Relaxed structures from a DFT study of Y on Ru's site at the intrinsic stacking fault on (111) in Ru (Fm-3m)

They can include metastable forms, forms that only their symmetry keeps from distorting, and reference structures, such as a clean host or a free molecule. Many lattices were held, and may come from another functional. Learned potentials proposed many of the starting structures, and made any amorphous part.

A periodic cell with the fault and a point defect at one site (131 Ru and 1 Y atoms), relaxed in r2SCAN:
132
Lattice="8.0307 -4.6366 0 0 9.2731 0 0 0 23.9451" pbc="T T T"
Ru 6.691 -2.317 0.045
Ru 0 0 0.042
Ru 2.677 0 0.042
Ru 5.355 0.001 0.039
Ru 8.03 0.001 0.039
Ru 1.338 2.318 0.042
Ru 4.017 2.319 0.045
Ru 6.692 2.317 0.039
Ru 2.678 4.637 0.039
Ru 5.353 4.637 0.039
Ru 1.338 6.953 0.045
Ru 4.015 6.954 0.039
Ru 5.355 -3.091 2.221
Ru 1.338 -0.773 2.217
Ru 4.012 -0.771 2.215
Ru 6.693 -0.774 2.221
Ru -0.001 1.546 2.217
Ru 2.677 1.546 2.217
Ru 5.353 1.545 2.221
Ru 1.338 3.86 2.215
Ru 4.015 3.863 2.221
Ru 6.696 3.866 2.215
Ru 0 6.183 2.221
Ru 2.676 6.183 2.221
Ru 5.345 -1.541 4.403
Ru 8.027 -1.542 4.392
Ru 1.338 0.773 4.403
Ru 4.02 0.774 4.392
Ru 6.692 0.773 4.422
Ru 2.68 3.095 4.392
Ru 5.362 3.096 4.403
Ru 8.029 3.086 4.392
Ru 1.338 5.399 4.403
Ru 4.015 5.409 4.422
Ru 6.687 5.41 4.392
Ru 2.678 7.723 4.392
Ru 6.68 -2.311 6.574
Ru 0.006 0.003 6.571
Ru 2.671 0.003 6.571
Ru 5.357 0.005 6.572
Ru 8.025 0 6.572
Ru 1.338 2.312 6.571
Ru 4.027 2.325 6.574
Ru 6.695 2.313 6.572
Ru 2.683 4.637 6.572
Ru 5.351 4.641 6.572
Ru 1.338 6.941 6.574
Ru 4.013 6.95 6.572
Ru 7.943 -3.04 8.662
Ru 2.765 1.596 8.662
Ru 1.338 8.399 8.662
Ru 5.353 -3.07 8.787
Ru 3.989 -0.757 8.818
Ru 6.674 -0.782 8.787
Ru 5.355 1.566 8.787
Ru 1.338 3.833 8.818
Ru 4.034 3.854 8.787
Ru 6.719 3.879 8.818
Ru 0.018 6.171 8.787
Ru 2.659 6.171 8.787
Y 1.338 0.773 10.874
Ru 5.355 -1.546 10.973
Ru 7.995 -1.483 10.97
Ru 4.088 0.772 10.97
Ru 6.692 0.773 10.964
Ru 7.994 3.029 10.97
Ru 5.353 3.09 10.973
Ru 2.712 3.154 10.97
Ru 1.338 5.411 10.973
Ru 4.015 5.409 10.964
Ru 6.62 5.409 10.97
Ru 2.714 7.665 10.97
Ru 5.347 -3.083 13.096
Ru 4.002 -0.765 13.077
Ru 6.682 -0.77 13.096
Ru 5.361 1.553 13.096
Ru 1.338 3.848 13.077
Ru 4.026 3.866 13.096
Ru 6.706 3.872 13.077
Ru 0.003 6.172 13.096
Ru 2.674 6.172 13.096
Ru 7.998 -3.072 13.154
Ru 2.709 1.564 13.154
Ru 1.338 8.463 13.154
Ru 5.356 -1.547 15.244
Ru 1.338 0.773 15.216
Ru 5.351 3.09 15.244
Ru 1.338 5.412 15.244
Ru 6.679 -3.856 15.272
Ru 8.017 -1.538 15.272
Ru 4.029 0.78 15.272
Ru 6.692 0.773 15.252
Ru 2.69 3.099 15.272
Ru 4.015 5.409 15.252
Ru 0 7.712 15.272
Ru 2.677 7.712 15.272
Ru 4.014 -2.316 17.459
Ru 6.697 -2.321 17.454
Ru 2.681 -0.002 17.462
Ru 5.351 0 17.459
Ru 1.338 2.323 17.462
Ru 4.011 2.316 17.454
Ru 6.694 2.321 17.459
Ru 0.001 4.634 17.459
Ru 2.676 4.634 17.459
Ru 5.357 4.637 17.459
Ru 8.027 4.634 17.462
Ru 1.338 6.96 17.454
Ru 5.353 -3.092 19.627
Ru 1.338 -0.77 19.626
Ru 4.016 -0.773 19.622
Ru 6.693 -0.772 19.627
Ru 0.002 1.544 19.626
Ru 2.675 1.544 19.626
Ru 5.354 1.545 19.627
Ru 1.338 3.864 19.622
Ru 4.015 3.865 19.627
Ru 6.692 3.863 19.622
Ru -0.001 6.182 19.627
Ru 2.678 6.182 19.627
Ru 6.693 -3.863 21.808
Ru 2.676 -1.545 21.808
Ru 5.353 -1.545 21.81
Ru 1.338 0.773 21.804
Ru 4.015 0.773 21.808
Ru 6.692 0.773 21.807
Ru 0 3.09 21.808
Ru 2.677 3.09 21.808
Ru 5.355 3.092 21.81
Ru 1.338 5.408 21.81
Ru 4.015 5.409 21.807
Ru 0.001 7.728 21.808

A periodic cell with the fault and a point defect at one site (131 Ru and 1 Y atoms), relaxed in r2SCAN:
132
Lattice="8.0307 -4.6366 0 0 9.2731 0 0 0 23.9451" pbc="T T T"
Ru 4.015 -2.317 0.035
Ru 6.693 -2.318 0.035
Ru 0.003 0.002 0.028
Ru 2.677 -0.001 0.032
Ru 5.351 0.002 0.028
Ru 1.338 2.319 0.032
Ru 4.016 2.319 0.032
Ru 6.691 2.318 0.035
Ru 0 4.636 0.035
Ru 2.677 4.633 0.028
Ru 5.353 4.636 0.035
Ru 1.339 6.956 0.035
Ru 5.354 -3.091 2.236
Ru 8.026 -3.092 2.2
Ru 4.019 -0.777 2.2
Ru 6.685 -0.769 2.216
Ru 2.677 1.546 2.209
Ru 5.359 1.544 2.2
Ru 1.337 3.869 2.2
Ru 4.017 3.869 2.2
Ru 6.7 3.868 2.216
Ru 0 6.182 2.236
Ru 2.677 6.174 2.216
Ru 1.335 8.497 2.2
Ru 6.691 -3.855 4.398
Ru 5.347 -1.551 4.398
Ru 8.01 -1.533 4.395
Ru 1.341 0.774 4.388
Ru 4.013 0.774 4.388
Ru 6.694 0.781 4.398
Ru 2.677 3.088 4.388
Ru 5.375 3.103 4.395
Ru 1.33 5.406 4.398
Ru 4.023 5.406 4.398
Ru 0.007 7.722 4.398
Ru 2.677 7.703 4.395
Ru 2.677 -0.087 6.454
Ru 1.263 2.362 6.454
Ru 4.091 2.362 6.454
Ru 6.7 -2.301 6.582
Ru 0.046 0.027 6.628
Ru 5.308 0.027 6.628
Ru 8.02 -0.015 6.582
Ru 6.685 2.335 6.582
Ru 2.677 4.583 6.628
Ru 5.365 4.622 6.582
Ru 1.357 6.953 6.582
Ru 3.997 6.953 6.582
Y 2.677 1.546 8.707
Ru 5.354 -3.091 8.805
Ru 7.913 -3.102 8.802
Ru 4.083 -0.869 8.802
Ru 6.691 -0.772 8.813
Ru 5.472 1.535 8.802
Ru 6.694 3.865 8.813
Ru 1.289 3.971 8.802
Ru 4.065 3.971 8.802
Ru 0 6.182 8.805
Ru 2.677 6.18 8.813
Ru 1.27 8.404 8.802
Ru 2.677 -1.522 10.96
Ru 5.357 -1.546 10.988
Ru 6.694 0.77 10.988
Ru 0.02 3.079 10.96
Ru 5.334 3.079 10.96
Ru 8.028 3.09 10.988
Ru 1.339 5.412 10.988
Ru 4.014 5.412 10.988
Ru 6.69 5.407 10.988
Ru 1.312 0.757 11.05
Ru 4.042 0.757 11.05
Ru 2.677 3.122 11.05
Ru 5.354 -3.091 13.093
Ru 8.02 -3.086 13.106
Ru 4.016 -0.785 13.106
Ru 6.697 -0.776 13.083
Ru 2.677 1.546 13.098
Ru 5.364 1.551 13.106
Ru 1.329 3.87 13.106
Ru 4.025 3.87 13.106
Ru 6.687 3.861 13.083
Ru 0 6.182 13.093
Ru 2.677 6.188 13.083
Ru 1.338 8.489 13.106
Ru 2.677 -1.539 15.236
Ru 0.005 3.088 15.236
Ru 5.349 3.088 15.236
Ru 5.356 -1.54 15.257
Ru 1.329 0.767 15.251
Ru 4.025 0.767 15.251
Ru 6.688 0.768 15.257
Ru 2.677 3.102 15.251
Ru 8.029 3.097 15.257
Ru 1.344 5.408 15.257
Ru 4.01 5.408 15.257
Ru 6.696 5.405 15.257
Ru 4.018 -2.319 17.454
Ru 6.69 -2.321 17.454
Ru 2.677 0.004 17.453
Ru 5.356 -0.002 17.452
Ru 1.342 2.316 17.453
Ru 4.012 2.316 17.453
Ru 6.694 2.316 17.454
Ru 0.001 4.639 17.454
Ru 2.677 4.64 17.452
Ru 5.353 4.639 17.454
Ru 8.028 4.635 17.452
Ru 1.335 6.955 17.454
Ru 5.354 -3.091 19.611
Ru 1.34 -0.772 19.62
Ru 4.014 -0.772 19.62
Ru 6.694 -0.773 19.62
Ru 0.001 1.547 19.62
Ru 2.677 1.546 19.611
Ru 5.353 1.547 19.62
Ru 1.338 3.862 19.62
Ru 4.016 3.862 19.62
Ru 6.691 3.863 19.62
Ru 0 6.182 19.611
Ru 2.677 6.183 19.62
Ru 6.692 -3.862 21.8
Ru 5.353 -1.547 21.8
Ru 8.028 -1.544 21.804
Ru 1.338 0.772 21.801
Ru 4.016 0.772 21.801
Ru 6.693 0.774 21.8
Ru 2.677 3.092 21.801
Ru 5.357 3.093 21.804
Ru 1.337 5.409 21.8
Ru 4.017 5.409 21.8
Ru 0.001 7.726 21.8
Ru 2.677 7.724 21.804

A periodic cell with the fault and a point defect at one site (131 Ru and 1 Y atoms), relaxed in r2SCAN:
132
Lattice="8.0307 -4.6366 0 0 9.2731 0 0 0 23.9451" pbc="T T T"
Ru 4.006 -2.313 0.031
Ru 6.692 -2.313 0.016
Ru 0 0 0.025
Ru 2.681 -0.002 0.016
Ru 1.339 2.323 0.016
Ru 4.024 2.323 0.031
Ru 6.688 2.315 0.016
Ru 0 4.626 0.031
Ru 5.349 4.635 0.016
Ru 1.342 6.952 0.016
Ru 5.354 0 0.052
Ru 2.677 4.637 0.052
Ru 5.337 -3.082 2.21
Ru 1.332 -0.769 2.206
Ru 4.021 -0.766 2.205
Ru 6.683 -0.772 2.205
Ru 0 1.538 2.206
Ru 5.357 1.537 2.205
Ru 2.693 1.555 2.21
Ru 1.347 3.865 2.205
Ru 4.01 3.871 2.205
Ru 6.699 3.867 2.206
Ru 0 6.163 2.21
Ru 2.673 6.174 2.205
Ru 6.62 -3.822 4.285
Ru 1.41 0.814 4.285
Ru 0 7.645 4.285
Ru 5.34 -1.561 4.403
Ru 4.009 0.792 4.403
Ru 6.712 0.769 4.403
Ru 2.69 3.076 4.403
Ru 1.318 5.405 4.403
Ru 4.022 5.429 4.403
Ru 2.629 -1.518 4.458
Ru 0 3.036 4.458
Ru 5.401 3.119 4.458
Ru 4.016 -2.319 6.588
Ru 6.629 -2.213 6.601
Y 0 0 6.587
Ru 2.8 0.002 6.601
Ru 5.354 0 6.583
Ru 6.632 2.211 6.601
Ru 4.015 2.318 6.588
Ru 1.402 2.424 6.601
Ru 0 4.637 6.588
Ru 2.677 4.637 6.583
Ru 5.231 4.639 6.601
Ru 1.398 6.847 6.601
Ru 5.396 -3.115 8.784
Ru 3.997 -0.789 8.817
Ru 6.716 -0.78 8.817
Ru 2.635 1.521 8.784
Ru 5.349 1.569 8.817
Ru 4.033 3.847 8.817
Ru 1.315 3.856 8.817
Ru 0 6.23 8.784
Ru 2.682 6.206 8.817
Ru 1.407 -0.812 8.916
Ru 0 1.624 8.916
Ru 6.624 3.824 8.916
Ru 6.686 -3.86 10.991
Ru 2.691 -1.554 10.989
Ru 5.357 -1.548 10.979
Ru 1.345 0.776 10.991
Ru 4.011 0.772 10.979
Ru 6.693 0.777 10.979
Ru 0 3.107 10.989
Ru 2.674 3.088 10.979
Ru 5.34 3.083 10.989
Ru 1.337 5.413 10.979
Ru 4.019 5.408 10.979
Ru 0 7.72 10.991
Ru 5.354 -3.091 13.082
Ru 1.338 -0.773 13.095
Ru 4.019 -0.772 13.085
Ru 6.69 -0.77 13.085
Ru 0 1.546 13.095
Ru 2.677 1.546 13.082
Ru 5.353 1.542 13.085
Ru 1.341 3.867 13.085
Ru 4.012 3.864 13.085
Ru 6.692 3.864 13.095
Ru 0 6.182 13.082
Ru 2.678 6.179 13.085
Ru 6.693 -3.864 15.249
Ru 2.679 -1.547 15.236
Ru 5.35 -1.543 15.247
Ru 1.338 0.772 15.249
Ru 4.019 0.775 15.247
Ru 6.692 0.768 15.247
Ru 0 3.093 15.236
Ru 2.681 3.093 15.247
Ru 5.352 3.09 15.236
Ru 1.339 5.405 15.247
Ru 4.011 5.411 15.247
Ru 0 7.728 15.249
Ru 4.019 -2.32 17.442
Ru 6.693 -2.319 17.445
Ru 0 0 17.442
Ru 2.676 0 17.445
Ru 5.354 0 17.442
Ru 1.338 2.318 17.445
Ru 4.012 2.316 17.442
Ru 6.693 2.319 17.445
Ru 0 4.64 17.442
Ru 2.677 4.637 17.442
Ru 5.355 4.637 17.445
Ru 1.338 6.956 17.445
Ru 5.351 -3.089 19.611
Ru 1.34 -0.773 19.612
Ru 4.016 -0.771 19.611
Ru 6.691 -0.773 19.611
Ru 0 1.547 19.612
Ru 2.68 1.547 19.611
Ru 5.355 1.544 19.611
Ru 1.34 3.864 19.611
Ru 4.015 3.865 19.611
Ru 6.691 3.863 19.612
Ru 0 6.179 19.611
Ru 2.676 6.181 19.611
Ru 6.692 -3.864 21.794
Ru 2.676 -1.545 21.793
Ru 5.355 -1.547 21.795
Ru 1.339 0.773 21.794
Ru 4.013 0.773 21.795
Ru 6.693 0.775 21.795
Ru 0 3.09 21.793
Ru 2.676 3.089 21.795
Ru 5.355 3.092 21.793
Ru 1.337 5.411 21.795
Ru 4.018 5.409 21.795
Ru 0 7.727 21.794

A periodic cell with the fault and a point defect at one site (131 Ru and 1 Y atoms), relaxed in r2SCAN:
132
Lattice="8.0307 -4.6366 0 0 9.2731 0 0 0 23.9451" pbc="T T T"
Ru 6.701 -2.301 0.027
Ru 8.02 -0.016 0.027
Ru 6.684 2.335 0.027
Ru 5.364 4.621 0.027
Ru 1.357 6.954 0.027
Ru 3.997 6.954 0.027
Ru 0.049 0.028 0.078
Ru 5.305 0.028 0.078
Ru 2.677 4.58 0.078
Ru 5.354 -3.091 2.229
Ru 7.904 -3.09 2.23
Ru 4.078 -0.883 2.23
Ru 6.693 -0.773 2.229
Y 2.677 1.546 2.226
Ru 5.481 1.546 2.23
Ru 6.691 3.863 2.229
Ru 1.274 3.973 2.23
Ru 4.079 3.973 2.23
Ru 0 6.182 2.229
Ru 2.677 6.183 2.229
Ru 1.276 8.39 2.23
Ru 2.677 -1.491 4.391
Ru 5.362 -1.528 4.439
Ru 6.681 0.757 4.439
Ru 0.047 3.064 4.391
Ru 5.306 3.064 4.391
Ru 8.022 3.109 4.439
Ru 1.358 5.408 4.439
Ru 3.996 5.408 4.439
Ru 6.703 5.393 4.439
Ru 1.271 0.734 4.548
Ru 4.083 0.734 4.548
Ru 2.677 3.169 4.548
Ru 4.023 -2.319 6.616
Ru 6.688 -2.325 6.616
Ru 2.677 0.006 6.621
Ru 5.373 -0.011 6.613
Ru 1.343 2.315 6.621
Ru 4.01 2.315 6.621
Ru 6.697 2.312 6.616
Ru 0.004 4.644 6.616
Ru 5.35 4.644 6.616
Ru 8.012 4.626 6.613
Ru 2.677 4.658 6.613
Ru 1.331 6.954 6.616
Ru 5.354 -3.091 8.797
Ru 8.027 -3.089 8.829
Ru 4.015 -0.777 8.829
Ru 6.699 -0.777 8.817
Ru 2.677 1.546 8.822
Ru 5.358 1.548 8.829
Ru 1.335 3.866 8.829
Ru 4.019 3.866 8.829
Ru 6.685 3.86 8.817
Ru 0 6.182 8.797
Ru 2.677 6.19 8.817
Ru 1.338 8.496 8.829
Ru 2.677 -1.545 10.976
Ru 5.355 -1.546 10.974
Ru 1.338 0.772 10.976
Ru 4.016 0.772 10.976
Ru 6.694 0.772 10.974
Ru 0.001 3.091 10.976
Ru 2.677 3.092 10.976
Ru 5.353 3.091 10.976
Ru 8.029 3.09 10.974
Ru 1.338 5.411 10.974
Ru 4.015 5.411 10.974
Ru 6.691 5.408 10.974
Ru 5.354 -3.091 13.071
Ru 1.337 -0.772 13.076
Ru 4.016 -0.772 13.076
Ru 6.692 -0.773 13.074
Ru 0 1.544 13.076
Ru 2.677 1.546 13.076
Ru 5.354 1.544 13.076
Ru 1.339 3.864 13.076
Ru 4.014 3.864 13.076
Ru 6.692 3.864 13.074
Ru 0 6.182 13.071
Ru 2.677 6.182 13.074
Ru 6.692 -3.861 15.23
Ru 5.352 -1.547 15.23
Ru 8.027 -1.543 15.231
Ru 1.337 0.772 15.231
Ru 4.016 0.772 15.231
Ru 6.693 0.775 15.23
Ru 2.677 3.092 15.231
Ru 5.358 3.093 15.231
Ru 1.336 5.409 15.23
Ru 4.018 5.409 15.23
Ru 0.002 7.726 15.23
Ru 2.677 7.723 15.231
Ru 4.015 -2.318 17.429
Ru 6.693 -2.318 17.429
Ru 0.001 0.001 17.426
Ru 2.677 0 17.429
Ru 5.353 0.001 17.426
Ru 1.339 2.318 17.429
Ru 4.015 2.318 17.429
Ru 6.691 2.319 17.429
Ru 0 4.635 17.429
Ru 2.677 4.636 17.426
Ru 5.354 4.635 17.429
Ru 1.339 6.956 17.429
Ru 5.354 -3.091 19.619
Ru 8.026 -3.093 19.584
Ru 4.02 -0.776 19.584
Ru 6.684 -0.768 19.598
Ru 2.677 1.546 19.592
Ru 5.358 1.543 19.584
Ru 1.338 3.869 19.584
Ru 4.016 3.869 19.584
Ru 6.701 3.869 19.598
Ru 0 6.182 19.619
Ru 2.677 6.173 19.598
Ru 1.334 8.498 19.584
Ru 6.686 -3.856 21.779
Ru 5.35 -1.555 21.779
Ru 8.013 -1.535 21.784
Ru 1.345 0.776 21.778
Ru 4.009 0.776 21.778
Ru 6.699 0.781 21.779
Ru 2.677 3.084 21.778
Ru 5.371 3.101 21.784
Ru 1.328 5.411 21.779
Ru 4.025 5.411 21.779
Ru 0.004 7.718 21.779
Ru 2.677 7.707 21.784
Ru 2.677 -0.081 23.856
Ru 1.268 2.359 23.856
Ru 4.086 2.359 23.856

A periodic cell with the fault and a point defect at one site (131 Ru and 1 Y atoms), relaxed in r2SCAN:
132
Lattice="8.0307 -4.6366 0 0 9.2731 0 0 0 23.9451" pbc="T T T"
Ru 4.015 -2.318 0.044
Ru 6.63 -2.211 0.044
Y 0 0 0.044
Ru 2.801 0 0.044
Ru 5.354 0 0.044
Ru 6.63 2.211 0.044
Ru 4.015 2.318 0.044
Ru 1.4 2.426 0.044
Ru 0 4.637 0.044
Ru 2.677 4.637 0.044
Ru 5.23 4.637 0.044
Ru 1.4 6.848 0.044
Ru 5.402 -3.119 2.197
Ru 4.005 -0.792 2.245
Ru 6.714 -0.772 2.245
Ru 2.629 1.518 2.197
Ru 5.342 1.564 2.245
Ru 4.025 3.845 2.245
Ru 1.317 3.865 2.245
Ru 0 6.238 2.197
Ru 2.688 6.2 2.245
Ru 1.411 -0.815 2.358
Ru 0 1.629 2.358
Ru 6.62 3.822 2.358
Ru 6.699 -3.868 4.444
Ru 2.691 -1.554 4.44
Ru 5.358 -1.537 4.442
Ru 1.331 0.769 4.444
Ru 4.02 0.765 4.442
Ru 6.683 0.772 4.442
Ru 0 3.108 4.44
Ru 2.672 3.099 4.442
Ru 5.339 3.083 4.44
Ru 1.348 5.409 4.442
Ru 4.01 5.401 4.442
Ru 0 7.736 4.444
Ru 4.022 -2.322 6.607
Ru 6.688 -2.315 6.622
Ru 0 0 6.612
Ru 2.682 0.002 6.622
Ru 5.354 0 6.585
Ru 1.342 2.321 6.622
Ru 4.008 2.314 6.607
Ru 6.691 2.313 6.622
Ru 0 4.645 6.607
Ru 2.677 4.637 6.585
Ru 5.349 4.638 6.622
Ru 1.339 6.95 6.622
Ru 5.357 -3.093 8.813
Ru 1.339 -0.773 8.81
Ru 4.013 -0.773 8.81
Ru 6.693 -0.775 8.81
Ru 0 1.546 8.81
Ru 2.673 1.544 8.813
Ru 5.355 1.548 8.81
Ru 1.337 3.862 8.81
Ru 4.018 3.864 8.81
Ru 6.692 3.863 8.81
Ru 0 6.186 8.813
Ru 2.676 6.184 8.81
Ru 6.692 -3.864 10.967
Ru 2.678 -1.546 10.963
Ru 5.355 -1.544 10.967
Ru 1.339 0.773 10.967
Ru 4.016 0.771 10.967
Ru 6.691 0.773 10.967
Ru 0 3.092 10.963
Ru 2.676 3.092 10.967
Ru 5.353 3.09 10.963
Ru 1.34 5.41 10.967
Ru 4.015 5.408 10.967
Ru 0 7.727 10.967
Ru 5.353 -3.09 13.071
Ru 1.339 -0.773 13.067
Ru 4.016 -0.771 13.067
Ru 6.691 -0.773 13.067
Ru 0 1.546 13.067
Ru 2.678 1.546 13.071
Ru 5.355 1.544 13.067
Ru 1.34 3.864 13.067
Ru 4.015 3.865 13.067
Ru 6.692 3.864 13.067
Ru 0 6.181 13.071
Ru 2.676 6.181 13.067
Ru 6.692 -3.863 15.224
Ru 2.673 -1.544 15.22
Ru 5.355 -1.548 15.224
Ru 1.339 0.773 15.224
Ru 4.013 0.773 15.224
Ru 6.693 0.775 15.224
Ru 0 3.087 15.22
Ru 2.676 3.089 15.224
Ru 5.357 3.093 15.22
Ru 1.337 5.411 15.224
Ru 4.018 5.409 15.224
Ru 0 7.727 15.224
Ru 4.008 -2.314 17.427
Ru 6.691 -2.313 17.412
Ru 0 0 17.422
Ru 2.682 -0.002 17.412
Ru 5.354 0 17.449
Ru 1.339 2.323 17.412
Ru 4.022 2.322 17.427
Ru 6.688 2.315 17.412
Ru 0 4.628 17.427
Ru 2.677 4.637 17.449
Ru 5.349 4.635 17.412
Ru 1.342 6.952 17.412
Ru 5.339 -3.083 19.594
Ru 1.331 -0.769 19.59
Ru 4.02 -0.765 19.592
Ru 6.683 -0.772 19.592
Ru 0 1.537 19.59
Ru 5.358 1.537 19.592
Ru 2.691 1.554 19.594
Ru 1.348 3.864 19.592
Ru 4.01 3.872 19.592
Ru 6.699 3.868 19.59
Ru 0 6.165 19.594
Ru 2.672 6.174 19.592
Ru 6.62 -3.822 21.676
Ru 1.411 0.815 21.676
Ru 0 7.644 21.676
Ru 5.342 -1.564 21.788
Ru 2.629 -1.518 21.837
Ru 4.005 0.792 21.788
Ru 6.714 0.772 21.788
Ru 0 3.035 21.837
Ru 2.688 3.073 21.788
Ru 5.402 3.119 21.837
Ru 1.317 5.408 21.788
Ru 4.025 5.428 21.788
